Relaxed structures from a DFT study of Tl on Si's site in Si (Fd-3m)

They can include metastable forms and reference structures, such as a clean host or a free molecule. Learned potentials proposed many of the starting structures, and made any amorphous part.

A periodic cell (Si255Tl, net moment 1 μB), relaxed in HSE06:
256
Lattice="-10.8781 10.8781 10.8781 10.8781 -10.8781 10.8781 10.8781 10.8781 -10.8781" pbc="T T T"
Si 9.519 9.519 -9.519
Si 10.888 8.168 -8.16
Si 8.158 10.878 -8.159
Si 9.535 6.815 -6.798
Si 6.798 14.955 -6.799
Si 5.444 5.444 -5.436
Si 10.881 5.441 -5.44
Si 8.16 8.161 -5.441
Si 8.156 13.596 -5.442
Si 5.439 16.314 -5.437
Si 4.083 4.099 -4.059
Si 9.524 4.082 -4.076
Si 6.801 6.803 -4.077
Si 12.238 6.799 -4.082
Si 4.078 9.518 -4.08
Si 9.515 9.521 -4.082
Si 6.782 12.238 -4.096
Si 4.077 14.954 -4.076
Si 5.444 2.722 -2.714
Si 10.881 2.718 -2.718
Si 16.318 2.719 -2.721
Si 8.159 5.44 -2.718
Si 13.593 5.428 -2.731
Si 2.72 5.452 -2.706
Si 5.438 8.16 -2.718
Si 10.876 8.158 -2.723
Si 2.72 10.877 -2.719
Si 8.133 10.878 -2.745
Si 5.437 13.596 -2.721
Si 2.719 16.292 -2.694
Si 4.08 1.361 -1.359
Si 14.958 1.359 -1.36
Si 6.801 4.082 -1.355
Si 12.238 4.077 -1.359
Si 4.08 6.807 -1.351
Si 9.518 6.8 -1.358
Si 14.956 6.782 -1.376
Si 1.361 9.517 -1.36
Si 6.797 9.519 -1.36
Si 4.079 12.236 -1.359
Si 9.48 12.24 -1.398
Si 6.794 14.96 -1.362
Si 1.358 20.395 -1.359
Si 9.535 1.36 -1.343
Si 1.359 14.941 -1.343
Si -0.001 0 -0.001
Si 5.439 0 0
Si 10.888 -0.002 0.01
Si 16.312 0 0.005
Si 2.719 2.72 -0.001
Si 8.16 2.718 0.002
Si 13.598 2.718 0
Si 0 5.438 -0.001
Si 5.438 5.441 0.002
Si 10.876 5.436 0
Si 16.314 5.44 0.003
Si 13.574 8.138 -0.02
Si 2.719 8.164 0.005
Si 8.159 8.16 0.002
Si 0.001 10.877 -0.001
Si 5.439 10.878 0
Si 10.827 10.889 -0.048
Si 2.721 13.588 0.01
Si 8.153 13.601 -0.005
Si 0.002 16.316 0.002
Si 4.076 -1.357 1.358
Si 9.519 -1.361 1.361
Si 14.954 -1.361 1.363
Si 1.36 1.359 1.358
Si 6.798 1.358 1.36
Si 12.242 1.36 1.364
Si 17.677 1.359 1.359
Si -1.354 4.073 1.357
Si 4.078 4.079 1.359
Si 9.515 4.076 1.362
Si 14.956 4.076 1.361
Si 1.361 6.798 1.359
Si 6.798 6.798 1.361
Si 12.228 6.79 1.37
Si -1.357 9.519 1.361
Si 4.081 9.521 1.363
Si 9.519 9.52 1.362
Si 1.36 12.234 1.364
Si 6.798 12.239 1.359
Si -1.357 14.96 1.362
Si 4.08 14.957 1.361
Si 1.361 17.678 1.36
Si 5.434 -2.714 2.72
Si 10.877 -2.721 2.72
Si 16.317 -2.72 2.72
Si 2.718 0.001 2.719
Si 8.158 -0.001 2.719
Si 13.596 -0.001 2.721
Si 0.003 2.716 2.72
Si 5.429 2.71 2.718
Si 10.877 2.718 2.72
Si 16.318 2.718 2.719
Si -2.709 5.428 2.724
Si 2.72 5.439 2.719
Si 8.133 5.414 2.72
Si 13.595 5.432 2.722
Si 10.828 8.111 2.731
Si 0.001 8.158 2.719
Si 5.439 8.159 2.72
Si -2.713 10.88 2.722
Si 2.72 10.879 2.721
Si 8.156 10.876 2.718
Si 0.001 13.598 2.72
Si 5.44 13.598 2.72
Si -2.694 16.343 2.72
Si 2.72 16.317 2.719
Si 4.08 -4.08 4.078
Si 14.958 -4.079 4.081
Si 1.364 -1.355 4.079
Si 6.799 -1.361 4.078
Si 12.238 -1.362 4.079
Si 17.676 -1.36 4.078
Si -1.361 1.359 4.078
Si 4.075 1.356 4.079
Si 9.518 1.358 4.079
Si 14.953 1.36 4.075
Si 1.36 4.08 4.078
Si 6.782 4.063 4.08
Si 12.234 4.076 4.084
Si -1.357 6.799 4.079
Si 4.079 6.8 4.078
Si 9.48 6.76 4.081
Si 14.947 6.79 4.089
Si -4.07 9.528 4.089
Si 1.36 9.523 4.075
Si 6.798 9.517 4.081
Si -1.357 12.242 4.084
Si 4.081 12.237 4.079
Si -4.041 14.996 4.081
Si 1.361 14.958 4.079
Si 12.141 9.367 4.176
Si 5.44 -5.441 5.438
Si 2.72 -2.72 5.438
Si 8.16 -2.721 5.438
Si 13.597 -2.721 5.44
Si -0.001 0 5.438
Si 5.439 -0.001 5.438
Si 10.881 0.001 5.436
Si 16.307 -0.002 5.429
Si 2.719 2.72 5.438
Si 8.157 2.717 5.438
Si 13.597 2.718 5.44
Si 0.001 5.441 5.437
Si 5.437 5.437 5.437
Si 10.873 5.433 5.444
Si -2.716 8.158 5.442
Si 2.721 8.168 5.43
Si 8.153 8.154 5.442
Si 0.001 10.879 5.44
Si 5.44 10.878 5.44
Si -2.714 13.603 5.444
Si 2.719 13.594 5.436
Si 13.587 8.111 5.49
Si -5.392 10.889 5.49
Si 10.858 10.859 5.459
Si 6.799 -4.08 6.799
Si 12.238 -4.083 6.797
Si 4.078 -1.359 6.796
Si 9.525 -1.362 6.793
Si 1.355 1.364 6.796
Si 6.798 1.359 6.796
Si 12.238 1.358 6.8
Si -1.363 4.082 6.793
Si 4.077 4.082 6.796
Si 9.515 4.074 6.802
Si -4.081 6.8 6.799
Si 1.359 6.815 6.783
Si 6.794 6.796 6.801
Si 12.236 6.76 6.837
Si -1.357 9.521 6.802
Si 4.08 9.519 6.798
Si 9.498 9.514 6.819
Si -4.041 12.24 6.837
Si 1.361 12.237 6.8
Si 6.802 12.238 6.797
Si 4.081 14.951 6.793
Si 8.17 0.004 8.147
Si 2.719 5.465 8.133
Si 8.16 -5.44 8.157
Si 5.436 -2.716 8.159
Si 10.879 -2.721 8.157
Si 2.717 0.002 8.152
Si -0.005 2.725 8.153
Si 5.439 2.722 8.155
Si 10.879 2.717 8.161
Si -2.721 5.44 8.158
Si 8.157 5.438 8.16
Si -5.441 8.16 8.158
Si 0.002 8.161 8.157
Si 5.437 8.159 8.161
Si 10.875 8.154 8.164
Si -8.157 10.876 8.162
Si -2.694 10.878 8.184
Si 2.72 10.878 8.159
Si 8.145 10.877 8.173
Si 6.799 -6.799 9.518
Si 12.238 -6.801 9.515
Si 9.518 -4.08 9.518
Si 6.816 -1.359 9.502
Si 1.35 -1.35 9.509
Si 4.069 1.369 9.509
Si 9.521 1.359 9.519
Si 1.358 4.117 9.48
Si 6.797 4.079 9.52
Si -6.8 6.798 9.52
Si -1.362 6.803 9.516
Si 4.078 6.8 9.518
Si 9.516 6.796 9.523
Si -4.079 9.519 9.52
Si 1.361 9.518 9.519
Si 6.79 9.517 9.527
Si 2.709 2.77 10.831
Si 8.16 -8.159 10.877
Si 8.158 -2.716 10.882
Si 5.46 0.024 10.858
Si 8.162 2.722 10.878
Si -5.441 5.441 10.879
Si -0.003 5.444 10.873
Si 5.437 5.438 10.88
Si -8.159 8.159 10.878
Si -2.722 8.16 10.879
Si 2.719 8.158 10.879
Si 8.156 8.159 10.88
Si 4.206 -1.486 12.111
Si 1.263 1.456 12.087
Si 6.815 -4.096 12.239
Si 6.808 1.369 12.248
Si -1.38 4.099 12.234
Si 4.077 4.078 12.24
Si -4.088 6.807 12.237
Si 1.358 6.799 12.237
Si 6.799 6.8 12.239
Si 5.459 -2.74 13.622
Si -0.02 2.739 13.579
Si 5.487 2.77 13.609
Si 2.721 5.442 13.596
Si -2.733 5.452 13.597
Tl 2.666 0.053 13.651
Si -1.348 1.349 14.947
Si 1.37 4.067 14.947
Si -4.076 4.077 14.957
Si -1.358 6.795 14.957
Si 4.23 1.456 15.054
Si -2.711 2.713 16.311
Si 2.738 2.739 16.337
Si 0.006 5.43 16.311
Si 4.077 -1.358 17.676
Si 1.37 1.349 17.665
Si -1.356 4.075 17.673
Si 0.006 2.713 19.028
Si -1.358 1.359 20.393

A periodic cell (Si255Tl, charge -1), relaxed in HSE06:
256
Lattice="-10.8781 10.8781 10.8781 10.8781 -10.8781 10.8781 10.8781 10.8781 -10.8781" pbc="T T T"
Si 10.872 10.873 -10.873
Si 10.875 8.158 -8.159
Si 8.189 10.909 -8.14
Si 9.508 6.802 -6.803
Si 12.235 9.519 -6.798
Si 6.799 14.955 -6.798
Si 6.897 9.617 -6.7
Si 5.42 5.408 -5.408
Si 10.872 5.444 -5.444
Si 8.189 8.177 -5.408
Si 5.457 10.909 -5.408
Si 4.082 4.05 -4.051
Si 9.515 4.082 -4.082
Si 14.956 4.093 -4.093
Si 6.794 6.802 -4.089
Si 12.236 6.799 -4.08
Si 9.546 9.515 -4.051
Si 6.795 12.266 -4.051
Si 4.079 14.956 -4.08
Si 5.436 2.699 -2.699
Si 10.875 2.722 -2.722
Si 16.314 2.74 -2.74
Si 8.153 5.444 -2.725
Si 13.596 5.441 -2.723
Si 5.438 8.158 -2.722
Si 10.898 8.161 -2.699
Si 2.724 10.873 -2.725
Si 8.162 10.882 -2.718
Si 5.441 13.618 -2.699
Si 2.721 16.316 -2.723
Si 9.515 1.361 -1.362
Si 14.96 1.388 -1.388
Si 20.393 1.357 -1.357
Si 1.357 4.077 -1.357
Si 6.797 4.079 -1.361
Si 12.236 4.082 -1.362
Si 17.676 4.078 -1.36
Si 4.078 6.798 -1.362
Si 9.517 6.799 -1.361
Si 1.359 9.517 -1.361
Si 6.799 9.519 -1.362
Si 4.079 12.237 -1.361
Si 1.362 14.956 -1.362
Si 1.358 20.396 -1.36
Si 4.078 1.346 -1.346
Si 5.439 -0.009 0.008
Si 10.876 0.004 -0.004
Si 16.298 0.031 -0.031
Si 2.718 2.716 0.002
Si 8.155 2.722 -0.001
Si 13.593 2.721 -0.004
Si 19.031 2.714 0.005
Si -0.004 5.438 0.002
Si 5.437 5.439 -0.002
Si 10.875 5.441 -0.001
Si 16.316 5.437 0
Si 2.719 8.157 -0.002
Si 8.158 8.159 -0.002
Si 0.002 10.875 -0.001
Si 5.439 10.878 -0.002
Si 2.721 13.594 -0.001
Si 2.717 19.035 0
Si 14.858 -1.261 1.261
Si 4.077 -1.364 1.364
Si 9.52 -1.359 1.359
Si 20.387 -1.364 1.363
Si 1.358 1.359 1.36
Si 6.799 1.359 1.36
Si 12.209 1.388 1.363
Si 17.672 1.35 1.364
Si -1.361 4.078 1.36
Si 4.079 4.079 1.359
Si 9.504 4.093 1.359
Si 14.956 4.077 1.359
Si 1.359 6.799 1.359
Si 6.794 6.802 1.358
Si 12.237 6.798 1.36
Si -1.361 9.519 1.36
Si 4.082 9.514 1.358
Si 9.517 9.517 1.359
Si 1.373 12.224 1.359
Si 6.797 12.237 1.359
Si -1.332 14.929 1.363
Si 4.078 14.957 1.36
Si 1.357 17.676 1.359
Si 5.438 -2.72 2.719
Si 10.88 -2.72 2.719
Tl 16.317 -2.72 2.72
Si 2.717 0 2.72
Si 8.16 0 2.718
Si 13.566 0.031 2.701
Si 0.02 2.74 2.722
Si 5.438 2.719 2.719
Si 10.857 2.74 2.717
Si 16.317 2.717 2.719
Si -2.72 5.437 2.72
Si 2.727 5.447 2.719
Si 8.149 5.447 2.72
Si 13.597 5.437 2.718
Si -0.001 8.158 2.719
Si 5.438 8.158 2.719
Si 10.877 8.158 2.719
Si -2.72 10.88 2.718
Si 2.727 10.869 2.72
Si 8.149 10.869 2.719
Si 0.02 13.577 2.717
Si 5.438 13.597 2.719
Si -2.689 16.286 2.701
Si 2.717 16.317 2.718
Si 4.077 -4.076 4.075
Si 9.52 -4.081 4.08
Si 6.8 -1.364 4.075
Si 12.246 -1.364 4.075
Si -1.332 1.388 4.076
Si 4.078 1.359 4.079
Si 9.519 1.359 4.078
Si 14.961 1.35 4.075
Si 1.373 4.093 4.079
Si 6.798 4.079 4.08
Si 12.238 4.077 4.078
Si -1.361 6.798 4.079
Si 4.082 6.802 4.081
Si 9.517 6.799 4.08
Si 1.359 9.518 4.08
Si 6.794 9.514 4.081
Si -1.361 12.239 4.078
Si 4.079 12.237 4.08
Si 9.504 12.224 4.079
Si 1.357 14.958 4.078
Si 14.858 -4.179 4.178
Si 5.439 -5.431 5.43
Si 10.876 -5.443 5.443
Si 2.717 -2.719 5.439
Si 8.16 -2.721 5.439
Si 0.001 0.004 5.443
Si 5.438 -0.009 5.43
Si 10.883 -0.005 5.434
Si -2.716 2.721 5.443
Si 2.721 2.722 5.44
Si 8.159 2.716 5.436
Si 13.602 2.714 5.434
Si -5.439 5.437 5.439
Si 0.002 5.441 5.44
Si 5.439 5.439 5.441
Si 10.88 5.438 5.436
Si -2.729 8.158 5.43
Si 2.719 8.159 5.441
Si 8.158 8.157 5.441
Si -5.441 10.88 5.439
Si -0.004 10.879 5.436
Si 5.437 10.878 5.441
Si 10.874 10.875 5.44
Si -2.725 13.603 5.434
Si 2.718 13.6 5.436
Si 8.155 13.594 5.44
Si 13.566 -2.738 5.47
Si 9.515 -6.801 6.8
Si 6.799 -4.079 6.799
Si 12.209 -4.077 6.827
Si 4.078 -1.361 6.798
Si 9.519 -1.361 6.799
Si 14.961 -1.364 6.789
Si 6.798 1.346 6.785
Si 1.362 1.361 6.8
Si 12.24 1.357 6.796
Si -1.359 4.082 6.8
Si 4.079 4.079 6.8
Si 9.519 4.077 6.796
Si -4.081 6.798 6.799
Si 1.359 6.799 6.8
Si 6.799 6.798 6.801
Si 12.251 6.798 6.785
Si -6.799 9.519 6.799
Si -1.374 9.518 6.785
Si 4.078 9.519 6.801
Si 9.517 9.517 6.8
Si -4.081 12.239 6.799
Si 1.357 12.239 6.796
Si 6.797 12.237 6.8
Si 5.441 2.699 8.138
Si -0.021 8.161 8.138
Si 10.898 8.156 8.138
Si 10.875 -8.162 8.161
Si 8.155 -5.44 8.161
Si 13.593 -5.443 8.16
Si 5.438 -2.72 8.159
Si 10.857 -2.722 8.179
Si 2.721 0.001 8.161
Si 8.159 -0.003 8.156
Si 0.002 2.722 8.161
Si 10.88 2.717 8.156
Si -2.719 5.441 8.161
Si 2.724 5.444 8.164
Si 8.162 5.435 8.157
Si -5.44 8.158 8.159
Si 5.438 8.158 8.161
Si -8.16 10.875 8.161
Si -2.723 10.879 8.156
Si 2.715 10.882 8.157
Si 8.153 10.873 8.164
Si 4.079 -4.08 9.519
Si 9.504 -4.08 9.532
Si 1.373 -1.36 9.532
Si 6.798 -1.36 9.519
Si -1.359 1.361 9.521
Si 4.079 1.361 9.519
Si 9.519 1.357 9.517
Si -4.08 4.093 9.532
Si 1.362 4.082 9.521
Si 6.795 4.051 9.49
Si -6.8 6.799 9.519
Si -1.359 6.799 9.519
Si 4.082 6.802 9.527
Si 9.546 6.802 9.49
Si -4.079 9.517 9.519
Si 1.331 9.515 9.49
Si 6.794 9.514 9.527
Si 5.457 5.408 10.847
Si 8.189 8.14 10.847
Si 2.688 8.177 10.847
Si 2.727 -2.72 10.887
Si 8.149 -2.719 10.887
Si 0.002 0.001 10.881
Si 5.439 0.002 10.878
Si -2.719 2.722 10.881
Si 2.724 2.725 10.883
Si 8.162 2.717 10.874
Si -5.44 5.447 10.887
Si 0.005 5.444 10.883
Si 10.879 5.435 10.874
Si -2.718 8.159 10.878
Si 6.897 6.7 12.139
Si 6.794 -4.081 12.242
Si 4.082 -1.358 12.242
Si 1.359 1.361 12.239
Si 6.799 1.362 12.237
Si -1.359 4.079 12.239
Si 4.082 4.088 12.242
Si -4.078 6.802 12.242
Si 1.368 6.802 12.242
Si 5.438 -2.72 13.598
Si 2.719 0.002 13.599
Si -0.021 2.699 13.6
Si 5.438 2.721 13.598
Si -2.718 5.439 13.599
Si 2.688 5.408 13.616
Si 4.082 -4.081 14.954
Si 1.359 -1.36 14.957
Si 6.794 -1.358 14.954
Si 4.078 1.362 14.958
Si -4.08 4.079 14.957
Si 1.331 4.05 14.954
Si 6.794 4.088 14.954
Si 2.727 -2.719 16.309
Si 2.715 2.717 16.321
Si 1.357 1.356 17.679

A periodic cell (Si255Tl, net moment 1 μB), relaxed in DD-r2SCAN (8.5% exact exchange):
256
Lattice="-10.8755 10.8755 10.8755 10.8755 -10.8755 10.8755 10.8755 10.8755 -10.8755" pbc="T T T"
Si 9.515 9.517 -9.516
Si 10.884 8.166 -8.158
Si 8.155 10.875 -8.157
Si 9.531 6.813 -6.796
Si 9.514 12.235 -6.798
Si 6.795 14.952 -6.797
Si 5.442 5.444 -5.434
Si 10.877 5.44 -5.438
Si 8.157 8.159 -5.439
Si 8.153 13.593 -5.44
Si 5.436 16.31 -5.435
Si 4.081 4.099 -4.058
Si 9.52 4.081 -4.075
Si 6.799 6.802 -4.075
Si 12.234 6.798 -4.08
Si 4.076 9.516 -4.078
Si 9.512 9.518 -4.081
Si 6.78 12.235 -4.094
Si 4.075 14.951 -4.075
Si 5.442 2.722 -2.713
Si 10.877 2.718 -2.716
Si 16.313 2.718 -2.72
Si 8.157 5.439 -2.717
Si 13.589 5.426 -2.73
Si 2.718 5.451 -2.705
Si 5.436 8.159 -2.716
Si 10.872 8.157 -2.722
Si 2.718 10.875 -2.718
Si 8.13 10.876 -2.743
Si 5.434 13.593 -2.72
Si 2.717 16.289 -2.693
Si 4.078 1.361 -1.359
Si 14.953 1.358 -1.359
Si 6.799 4.081 -1.354
Si 12.234 4.076 -1.358
Si 4.078 6.806 -1.35
Si 9.515 6.799 -1.357
Si 14.952 6.78 -1.376
Si 1.359 9.515 -1.359
Si 6.795 9.517 -1.36
Si 4.077 12.233 -1.358
Si 9.478 12.237 -1.396
Si 6.791 14.956 -1.361
Si 4.076 17.672 -1.358
Si 1.357 20.391 -1.359
Si 9.531 1.36 -1.343
Si 1.358 14.938 -1.343
Si -0.002 0 0
Si 5.436 0 0
Si 10.884 -0.002 0.01
Si 16.307 0 0.006
Si 2.717 2.72 0
Si 8.157 2.717 0.003
Si 13.594 2.717 0
Si 0 5.436 0
Si 5.436 5.44 0.003
Si 10.872 5.435 0.001
Si 16.309 5.438 0.004
Si 13.573 8.137 -0.019
Si 2.718 8.162 0.006
Si 8.156 8.159 0.002
Si 0 10.875 0
Si 5.437 10.876 0.001
Si 10.826 10.887 -0.045
Si 2.719 13.585 0.01
Si 8.15 13.597 -0.004
Si 0 16.312 0.003
Si 4.074 -1.357 1.358
Si 9.515 -1.36 1.361
Si 14.95 -1.361 1.363
Si 1.359 1.359 1.358
Si 6.795 1.358 1.36
Si 12.238 1.359 1.364
Si 17.672 1.358 1.359
Si -1.354 4.072 1.358
Si 4.076 4.078 1.36
Si 9.512 4.076 1.362
Si 14.952 4.075 1.361
Si 1.359 6.797 1.359
Si 6.795 6.797 1.361
Si 12.225 6.789 1.369
Si -1.358 9.517 1.361
Si 4.079 9.519 1.363
Si 9.516 9.518 1.362
Si 1.358 12.231 1.364
Si 6.796 12.237 1.359
Si -1.358 14.957 1.362
Si 4.078 14.953 1.361
Si 1.36 17.674 1.36
Si 5.432 -2.714 2.719
Si 10.874 -2.72 2.72
Si 16.312 -2.719 2.72
Si 2.717 0.001 2.719
Si 8.156 -0.001 2.719
Si 13.592 -0.001 2.72
Si 0.002 2.716 2.72
Si 5.427 2.71 2.718
Si 10.874 2.718 2.72
Si 16.313 2.717 2.718
Si -2.709 5.427 2.724
Si 2.718 5.438 2.719
Si 8.131 5.413 2.72
Si 13.591 5.432 2.722
Si 10.826 8.111 2.731
Si 0 8.156 2.719
Si 5.437 8.157 2.72
Si -2.714 10.878 2.722
Si 2.718 10.877 2.72
Si 8.153 10.874 2.718
Si 0 13.595 2.72
Si 5.437 13.595 2.72
Si -2.695 16.338 2.72
Si 2.718 16.313 2.719
Si 4.078 -4.079 4.078
Si 14.954 -4.078 4.08
Si 1.362 -1.355 4.079
Si 6.797 -1.36 4.078
Si 12.234 -1.361 4.078
Si 17.671 -1.359 4.077
Si 4.073 1.356 4.079
Si 9.514 1.358 4.078
Si 14.948 1.359 4.075
Si 1.359 4.079 4.078
Si 6.78 4.062 4.079
Si 12.23 4.075 4.083
Si -1.358 6.798 4.079
Si 4.077 6.798 4.077
Si 9.478 6.76 4.081
Si 14.943 6.789 4.087
Si -4.072 9.526 4.087
Si 1.358 9.521 4.075
Si 6.796 9.515 4.08
Si -1.358 12.239 4.083
Si 4.079 12.234 4.078
Si -4.042 14.991 4.081
Si 1.359 14.954 4.078
Si 12.138 9.369 4.174
Si 5.437 -5.439 5.437
Si 2.719 -2.719 5.437
Si 8.157 -2.72 5.437
Si 13.593 -2.72 5.439
Si -0.002 0.001 5.437
Si 5.437 -0.001 5.437
Si 10.878 0.001 5.435
Si 16.303 -0.002 5.429
Si 2.717 2.719 5.437
Si 8.153 2.716 5.437
Si 13.593 2.718 5.439
Si 0 5.44 5.436
Si 5.434 5.436 5.437
Si 10.869 5.432 5.444
Si -2.717 8.157 5.44
Si 2.719 8.166 5.429
Si 8.15 8.152 5.441
Si 0 10.876 5.439
Si 5.437 10.876 5.439
Si -2.714 13.6 5.444
Si 2.717 13.591 5.435
Si 13.582 8.111 5.487
Si -5.393 10.887 5.487
Si 10.855 10.857 5.458
Si 6.797 -4.079 6.797
Si 12.234 -4.082 6.796
Si 4.076 -1.358 6.794
Si 9.521 -1.362 6.791
Si 1.354 1.363 6.795
Si 6.795 1.359 6.795
Si 12.234 1.358 6.798
Si -1.364 4.081 6.792
Si 4.075 4.081 6.795
Si 9.512 4.073 6.801
Si -4.081 6.799 6.797
Si 1.358 6.813 6.782
Si 6.791 6.795 6.8
Si 12.232 6.76 6.835
Si -1.358 9.518 6.801
Si 4.078 9.517 6.797
Si 9.495 9.512 6.818
Si -4.042 12.237 6.835
Si 1.359 12.235 6.798
Si 6.799 12.234 6.796
Si 4.079 14.947 6.791
Si 8.167 0.005 8.146
Si 2.717 5.463 8.132
Si 8.157 -5.439 8.156
Si 5.433 -2.716 8.158
Si 10.875 -2.72 8.156
Si 2.715 0.002 8.151
Si -0.006 2.724 8.151
Si 5.437 2.721 8.154
Si 10.875 2.716 8.159
Si -2.722 5.439 8.156
Si 8.154 5.437 8.159
Si -5.441 8.159 8.157
Si 0 8.159 8.156
Si 5.434 8.157 8.159
Si 10.871 8.152 8.163
Si -8.156 10.874 8.16
Si -2.695 10.876 8.182
Si 2.718 10.875 8.157
Si 8.142 10.875 8.171
Si 6.797 -6.798 9.516
Si 12.234 -6.799 9.513
Si 9.516 -4.079 9.516
Si 1.35 -1.35 9.508
Si 6.813 -1.358 9.499
Si 4.068 1.368 9.508
Si 9.517 1.359 9.517
Si 1.357 4.116 9.479
Si 6.794 4.078 9.518
Si -1.363 6.802 9.514
Si 4.076 6.798 9.516
Si 9.512 6.795 9.521
Si -4.079 9.517 9.518
Si 1.36 9.516 9.517
Si 6.787 9.515 9.525
Si 2.706 2.767 10.83
Si 8.157 -8.157 10.875
Si 8.155 -2.716 10.879
Si 5.456 0.021 10.857
Si 8.158 2.721 10.876
Si -5.441 5.44 10.877
Si -0.004 5.443 10.871
Si 5.435 5.437 10.878
Si -8.158 8.157 10.876
Si -2.722 8.159 10.877
Si 2.717 8.156 10.876
Si 8.154 8.157 10.878
Si 4.199 -1.481 12.113
Si 1.263 1.455 12.088
Si 6.813 -4.095 12.236
Si 6.804 1.368 12.245
Si -1.38 4.098 12.231
Si 4.075 4.077 12.237
Si -4.088 6.806 12.234
Si 1.357 6.797 12.234
Si 6.797 6.798 12.236
Si 5.455 -2.738 13.616
Tl 2.669 0.049 13.644
Si -0.02 2.738 13.577
Si 5.482 2.767 13.607
Si 2.719 5.44 13.593
Si -2.733 5.451 13.594
Si -1.349 1.349 14.945
Si 1.368 4.067 14.945
Si 4.224 1.455 15.05
Si -4.076 4.077 14.954
Si -1.359 6.794 14.954
Si -2.712 2.713 16.308
Si 2.736 2.739 16.334
Si 0.005 5.43 16.308
Si 4.075 -1.358 17.672
Si 1.368 1.35 17.662
Si -1.356 4.074 17.669
Si 0.005 2.713 19.025
Si -1.359 1.359 20.389
